Relaxed structures from a DFT study of the aqueous equilibrium [Ru(C2H5O7P2)(H2O)4] ⇌ [Ru(C2H5O7P2)(OH)(H2O)3]⁻ + H⁺; ligand, in any protonation state: 1-hydroxyethane-1,1-diphosphonate

They can include metastable forms and fragments. Learned potentials proposed many of the starting structures.

A dissolved species (2 C, 12 H, 11 O, 2 P and 1 Ru atoms, charge -1, quartet), relaxed in B3LYP-D4 in a continuum of water:
28
pbc="F F F"
Ru 0.673 -1.143 -1.247
O 2.069 0.47 0.079
P 1.324 0.386 1.397
O 1.637 1.632 2.348
O 1.545 -0.886 2.18
C -0.47 0.545 0.928
C -1.387 0.247 2.116
O -0.696 -0.41 -0.098
P -0.778 2.261 0.264
O -0.381 2.352 -1.185
O -0.15 3.232 1.235
O -2.384 2.446 0.257
H -1.259 0.995 2.912
H -2.438 0.253 1.794
H -1.152 -0.745 2.528
O 2.078 -1.889 -2.329
O 1.089 -2.667 0.259
O -1.094 -2.556 -2.272
O 0.245 0.386 -2.699
H 0 1.207 -2.147
H 2.313 -1.386 -3.127
H 1.85 -3.22 0.018
H -1.763 -1.984 -2.682
H -2.775 2.608 1.132
H 1.098 2.423 2.047
H 1.03 0.632 -3.215
H 1.351 -2.158 1.083
H -1.575 -3.032 -1.576

A dissolved species (2 C, 12 H, 11 O, 2 P and 1 Ru atoms, charge -1, quartet), relaxed in B3LYP-D4 in a continuum of water:
28
pbc="F F F"
Ru 0.156 -1.297 -1.033
O -1.549 -0.456 0.448
P -1.113 0.001 1.831
O -0.06 -1.056 2.421
O -2.179 0.218 2.86
C -0.152 1.577 1.624
C -1.123 2.764 1.546
O 0.689 1.698 2.784
P 0.962 1.585 0.137
O 1.408 0.155 -0.233
O 2.08 2.526 0.445
O 0.086 2.125 -1.079
H -1.643 2.868 2.508
H -0.574 3.697 1.342
H -1.871 2.622 0.755
O 0.821 -2.482 0.364
O 1.875 -1.995 -2.729
O -0.521 -0.046 -2.374
O -1.061 -2.894 -1.784
H -0.094 -0.121 -3.243
H 2.183 -2.891 -2.517
H 0.411 -3.363 0.363
H -2.018 -2.721 -1.789
H 1.344 2.393 2.6
H -0.228 1.378 -1.685
H -0.837 -3.208 -2.676
H 0.349 -1.645 1.72
H 2.658 -1.433 -2.606

A dissolved species (2 C, 10 H, 10 O, 2 P and 1 Ru atoms, charge -1, quartet), relaxed in B3LYP-D4 in a continuum of water:
25
pbc="F F F"
Ru -0.556 0.929 -1.719
O -0.041 1.674 0.11
P 1.079 1.095 1.011
O 1.463 1.979 2.145
O 2.332 0.802 0.066
C 0.597 -0.587 1.637
C -0.139 -0.46 2.971
O 1.819 -1.297 1.904
P -0.432 -1.594 0.442
O -0.06 -1.214 -0.99
O -0.296 -3.034 0.815
O -1.945 -1.131 0.696
H -1.017 0.192 2.878
H -0.473 -1.449 3.318
H 0.538 -0.033 3.725
O -2.408 0.713 -1.141
O 1.285 1.256 -2.277
O -1.074 0.23 -3.646
H 2.37 -1.305 1.105
H -2.245 -0.417 0.056
H -2.793 1.509 -0.735
H 1.547 0.834 -3.112
H 2.109 0.92 -0.911
H -1.127 0.889 -4.36
H -0.533 -0.503 -3.987

A dissolved species with 12 outer waters (2 C, 36 H, 23 O, 2 P and 1 Ru atoms, charge -1, doublet), relaxed in B3LYP-D4 in a continuum of water:
64
pbc="F F F"
Ru 1.624 0.054 -0.176
O 0.374 -1.021 -1.326
P -1.159 -0.841 -1.466
O -1.65 -1.688 -2.619
O -1.544 0.637 -1.507
C -1.897 -1.455 0.148
C -2.547 -2.83 0.015
O -2.908 -0.503 0.536
P -0.583 -1.502 1.456
O 0.223 -0.194 1.367
O 0.243 -2.754 1.358
O -1.337 -1.503 2.853
H -3.371 -2.78 -0.71
H -2.949 -3.162 0.984
H -1.82 -3.574 -0.335
O 2.542 -1.81 0.249
O 2.922 0.242 -1.656
O 2.94 1.02 1.115
O 0.621 1.861 -0.628
H -2.719 0.317 0.04
H -1.871 -0.684 3.055
H 1.823 -2.352 0.661
H 2.736 -2.229 -0.632
H 2.827 1.106 -2.1
H 2.897 2.019 1.084
H 3.867 0.775 0.857
H 0.42 2.393 0.199
H -0.263 1.557 -0.987
O 0.514 -3.253 -3.466
H 0.484 -3.294 -4.433
H -0.262 -2.7 -3.209
O -4.299 -1.318 -3.227
H -3.344 -1.458 -3.014
H -4.636 -0.807 -2.476
O -2.93 0.67 2.986
H -3.207 0.265 2.133
H -3.698 0.605 3.574
O 2.241 2.923 -2.586
H 2.839 3.585 -2.206
H 1.606 2.71 -1.864
O 0.113 3.289 1.555
H 0.324 2.695 2.316
H -0.879 3.353 1.557
O -3.265 2.71 -1.066
H -2.661 1.982 -1.345
H -3.026 3.466 -1.622
O 0.663 1.429 3.499
H 1.611 1.416 3.7
H 0.545 0.748 2.795
O 5.168 0.2 -0.179
H 5.787 0.902 -0.428
H 4.466 0.202 -0.885
O 2.805 3.689 1.041
H 2.985 3.99 0.137
H 1.84 3.814 1.161
O -2.601 3.205 1.592
H -2.867 3.004 0.663
H -2.75 2.377 2.094
O -0.676 -5.216 2.14
H -0.34 -4.326 1.877
H -0.098 -5.492 2.866
O 2.991 -2.397 -2.374
H 2.988 -1.41 -2.376
H 2.127 -2.657 -2.767

A dissolved species with 12 outer waters (2 C, 36 H, 23 O, 2 P and 1 Ru atoms, charge -1, doublet), relaxed in B3LYP-D4 in a continuum of water:
64
pbc="F F F"
Ru 1.181 0.725 0.039
O 0.317 -0.565 -1.247
P -1.183 -0.645 -1.637
O -1.345 -1.658 -2.746
O -1.766 0.746 -1.895
C -2.117 -1.212 -0.102
C -2.708 -2.611 -0.255
O -3.186 -0.268 0.118
P -1.017 -1.121 1.376
O -0.374 0.275 1.373
O -0.022 -2.255 1.421
O -1.95 -1.234 2.646
H -3.408 -2.625 -1.101
H -3.252 -2.897 0.658
H -1.922 -3.354 -0.441
O 2.279 -0.978 0.688
O 2.595 1.227 -1.221
O 1.985 1.897 1.552
O 0.052 2.322 -0.742
H -3.019 0.476 -0.498
H -2.601 -0.466 2.775
H 1.59 -1.582 1.065
H 2.616 -1.461 -0.128
H 3.32 0.583 -1.238
H 2.113 2.868 1.368
H 2.829 1.518 1.912
H -0.264 3.005 -0.096
H -0.744 1.91 -1.175
O -0.505 4.311 1.01
H 0.45 4.564 1.028
H -0.983 5.076 0.656
O -1.345 2.371 2.841
H -1.147 3.148 2.278
H -0.928 1.622 2.355
O 0.359 -4.563 0.028
H 1.199 -4.907 0.366
H 0.198 -3.735 0.543
O 3.06 -2.274 -1.495
H 2.24 -2.651 -1.912
H 3.406 -1.643 -2.144
O -3.751 -1.952 -3.985
H -4.08 -2.822 -3.714
H -2.884 -1.858 -3.518
O 4.079 0.39 2.276
H 3.568 -0.306 1.806
H 4.091 0.115 3.206
O 0.938 -3.291 3.791
H 1.82 -3.619 3.564
H 0.594 -2.908 2.952
O 0.798 -3.477 -2.487
H 0.051 -2.849 -2.621
H 0.597 -3.921 -1.629
O -2.908 1.447 -4.262
H -2.485 1.188 -3.405
H -2.626 2.362 -4.406
O 2.204 4.475 0.9
H 2.584 4.343 -0.015
H 2.822 5.046 1.38
O 3.175 3.793 -1.49
H 2.658 4.119 -2.242
H 2.97 2.813 -1.433
O -3.589 0.801 2.741
H -3.724 0.656 1.784
H -2.91 1.52 2.786

A dissolved species with 12 outer waters (2 C, 36 H, 23 O, 2 P and 1 Ru atoms, charge -1, doublet), relaxed in B3LYP-D4 in a continuum of water:
64
pbc="F F F"
Ru 0.081 -1.162 0.338
O -1.469 0.09 -0.26
P -1.324 1.603 -0.492
O -0.505 2.184 0.734
O -2.632 2.318 -0.645
C -0.23 1.875 -1.984
C -1.069 2.268 -3.202
O 0.673 2.952 -1.749
P 0.724 0.329 -2.367
O 1.332 -0.209 -1.059
O -0.136 -0.658 -3.111
O 1.913 0.792 -3.294
H -0.43 2.338 -4.094
H -1.865 1.539 -3.395
H -1.529 3.249 -3.021
O 1.501 -2.443 0.881
O 0.637 0.205 1.699
O -0.527 -2.494 -1.162
O -1.205 -2.092 1.747
H 0.027 1.416 1.233
H 1.299 2.771 -1.014
H 2.699 1.256 -2.827
H 2.305 -2.326 0.351
H 0.318 -0.038 2.592
H -0.403 -2.013 -2.018
H -1.508 -2.715 -1.124
H -1.031 -3.068 1.744
H -2.169 -1.941 1.547
O -0.17 -1.073 4.162
H 0.699 -1.529 4.054
H -0.721 -1.496 3.473
O -2.897 -0.891 -3.176
H -3.122 -1.138 -4.085
H -1.92 -0.755 -3.181
O 2.747 3.101 0.131
H 2.17 3.746 0.598
H 2.917 2.378 0.779
O -3.777 -1.609 1.152
H -4.462 -2.015 1.705
H -4.055 -0.662 1.021
O 3.928 1.85 -2.072
H 4.156 1.054 -1.531
H 3.545 2.465 -1.41
O 2.221 -2.29 3.464
H 1.975 -2.366 2.5
H 2.331 -3.202 3.77
O -4.587 0.947 0.714
H -3.899 1.473 0.232
H -4.739 1.431 1.539
O -0.067 -4.527 1.498
H 0.676 -3.921 1.24
H 0.212 -4.935 2.33
O 3.997 -0.434 -0.508
H 3.053 -0.469 -0.79
H 3.923 -0.028 0.383
O 3.179 0.93 1.774
H 2.23 0.611 1.812
H 3.472 1.022 2.692
O -3.136 -2.843 -1.246
H -3.192 -2.153 -1.951
H -3.457 -2.405 -0.425
O 0.728 4.579 1.363
H 0.162 3.814 1.116
H 0.405 5.315 0.822

A dissolved species with 12 outer waters (2 C, 36 H, 23 O, 2 P and 1 Ru atoms, charge -1, doublet), relaxed in B3LYP-D4 in a continuum of water:
64
pbc="F F F"
Ru 0.374 -1.283 0.521
O -1.435 -0.449 1.106
P -1.68 1.043 1.325
O -0.489 1.601 2.211
O -3.02 1.33 1.931
C -1.454 1.961 -0.291
C -2.78 2.485 -0.836
O -0.594 3.089 -0.057
P -0.635 0.863 -1.541
O 0.626 0.264 -0.89
O -1.616 -0.157 -2.058
O -0.195 1.798 -2.723
H -2.617 2.999 -1.794
H -3.491 1.665 -0.994
H -3.217 3.197 -0.123
O 2.023 -2.169 -0.115
O 1.283 -0.166 1.913
O -0.823 -2.365 -0.851
O 0.07 -2.821 1.951
H 0.322 0.94 2.174
H -0.007 2.894 0.695
H 0.668 2.36 -2.646
H 2.292 -1.797 -0.97
H 1.355 -0.68 2.733
H -1.243 -1.672 -1.436
H -1.551 -2.787 -0.324
H 0.635 -3.602 1.706
H -0.865 -3.118 1.847
O 1.925 3.213 -2.609
H 1.605 4.019 -2.139
H 2.485 2.709 -1.971
O -4.309 -1.171 1.537
H -3.947 -0.293 1.794
H -5.181 -1.237 1.953
O 0.504 5.232 -1.412
H 0.867 5.807 -0.721
H 0.009 4.533 -0.928
O 4.869 -0.64 -1.922
H 4.251 0.101 -1.695
H 5.681 -0.209 -2.226
O 4.64 -1.688 0.679
H 4.894 -1.377 -0.219
H 3.692 -1.932 0.556
O 1.831 -4.587 0.935
H 2.03 -3.782 0.382
H 1.397 -5.207 0.33
O -3.713 3.877 2.703
H -3.452 2.964 2.437
H -3.565 3.906 3.659
O -2.522 -3.276 1.059
H -3.014 -4.11 1.053
H -3.176 -2.573 1.283
O 3.775 0.847 1.563
H 2.847 0.543 1.731
H 4.234 0.004 1.348
O -4.19 -0.972 -1.31
H -4.233 -1.035 -0.334
H -3.292 -0.632 -1.507
O 3.124 1.308 -1.07
H 2.228 0.89 -1.037
H 3.417 1.296 -0.125
O 0.645 -4.257 -2.338
H 0.141 -3.596 -1.817
H 1.567 -4.096 -2.088
